Relaxed structures from a DFT study of the aqueous oxidation of the Si-Ge bond of Si(GeH3)2(OH)-GeH3 (a cluster model of SiGe) by peracetic acid; 3 further explicit waters

They can include metastable forms and fragments. Learned potentials proposed many of the starting structures.

The reactants' complex (2 C, 3 Ge, 20 H, 7 O and 1 Si atoms, singlet), relaxed in B3LYP-D4 in a continuum of water:
33
pbc="F F F"
O 0.577 0.363 0.511
Si 1.466 -0.347 -0.713
Ge 1.352 -2.709 -0.351
Ge 0.582 0.233 -2.87
Ge 3.751 0.377 -0.596
O -1.867 -1.74 2.768
O -1.956 -1.71 1.341
C -2.376 -0.522 0.852
C -2.501 -0.578 -0.638
O -2.63 0.434 1.558
O -2.597 2.987 0.457
O 0.123 2.954 0.269
O 0.546 -0.772 2.966
H 0.418 1.351 0.459
H 1.721 -3.061 1.107
H 2.354 -3.423 -1.284
H -0.054 -3.269 -0.642
H -0.537 -0.725 -3.33
H 0.002 1.664 -2.846
H 1.703 0.192 -3.932
H 3.865 1.906 -0.796
H 4.599 -0.307 -1.69
H 4.377 0.037 0.775
H -0.919 -1.4 2.916
H -1.983 -1.447 -1.059
H -3.573 -0.635 -0.887
H -2.097 0.352 -1.059
H -3.024 2.991 -0.413
H -2.726 2.075 0.801
H 0.472 3.483 1.002
H -0.863 3.043 0.327
H 0.598 -0.309 2.09
H 1.198 -1.488 2.905

The products' complex (2 C, 3 Ge, 20 H, 7 O and 1 Si atoms, singlet), relaxed in B3LYP-D4 in a continuum of water:
33
pbc="F F F"
O 0.682 0.676 1.019
Si 1.423 -0.495 0.11
Ge 3.364 -1.176 1.334
Ge 1.916 0.366 -2.074
Ge 0.511 -3.491 -0.602
O 0.364 -1.755 -0.036
O -0.882 2.385 -0.298
C -1.498 2.257 -1.36
C -1.532 3.328 -2.409
O -2.158 1.169 -1.68
O -0.333 0.143 3.505
O -2.23 -0.788 -0.039
O -2.869 -0.006 2.499
H 0.027 1.268 0.563
H 4.088 -2.328 0.606
H 2.99 -1.668 2.75
H 4.361 -0.007 1.479
H 2.691 1.699 -1.994
H 2.786 -0.632 -2.868
H 0.626 0.611 -2.886
H 1.225 -3.451 -1.96
H 1.325 -4.224 0.473
H -0.943 -3.962 -0.693
H -1.335 -1.192 0.016
H -2.545 3.434 -2.824
H -1.177 4.282 -2
H -0.866 3.018 -3.231
H -0.157 0.896 4.088
H 0.1 0.372 2.648
H -2.464 -0.523 0.887
H -2.13 0.43 -0.959
H -1.992 0.047 2.955
H -3.368 -0.681 2.984

An intermediate (2 C, 3 Ge, 20 H, 7 O and 1 Si atoms, singlet), relaxed in B3LYP-D4 in a continuum of water:
33
pbc="F F F"
O 1.235 0.155 1.317
Si -0.485 0.273 1.354
Ge -1.455 2.432 0.922
Ge -0.513 0.561 3.868
Ge -1.991 -1.628 1.509
O -0.494 -0.238 -0.425
O 0.404 0.567 -1.274
C -0.03 0.726 -2.528
C -1.394 0.25 -2.897
O 0.767 1.262 -3.292
O 2.731 -1.055 -0.379
O 3.329 0.611 -2.255
O 0.794 -2.518 -1.228
H 1.693 0.376 2.142
H -2.851 2.525 1.585
H -1.65 2.786 -0.573
H -0.614 3.575 1.546
H 0.592 1.5 4.453
H -0.356 -0.748 4.706
H -1.843 1.176 4.398
H -1.213 -2.858 2.043
H -2.73 -2.094 0.23
H -3.078 -1.312 2.566
H 2.059 -1.729 -0.761
H -2.14 0.674 -2.21
H -1.44 -0.844 -2.793
H -1.608 0.538 -3.933
H 2.177 -0.53 0.308
H 2.977 -0.407 -1.137
H 2.496 0.911 -2.685
H 0.145 -1.843 -0.913
H 3.863 0.22 -2.965
H 0.624 -3.311 -0.695

A reactant or product on its own (3 Ge, 10 H, 2 O and 1 Si atoms, singlet), relaxed in B3LYP-D4 in a continuum of water:
16
pbc="F F F"
O 0.032 0.295 2.062
Si 0.206 0.303 0.403
Ge 1.314 2.304 -0.306
Ge 1.451 -1.695 -0.044
O -1.247 0.297 -0.354
Ge -2.605 -0.905 -0.555
H -0.341 1.084 2.487
H 2.707 2.435 0.347
H 1.51 2.317 -1.838
H 0.494 3.557 0.074
H 2.912 -1.541 0.432
H 1.48 -1.995 -1.558
H 0.85 -2.925 0.672
H -1.959 -2.298 -0.611
H -3.276 -0.501 -1.872
H -3.527 -0.731 0.66
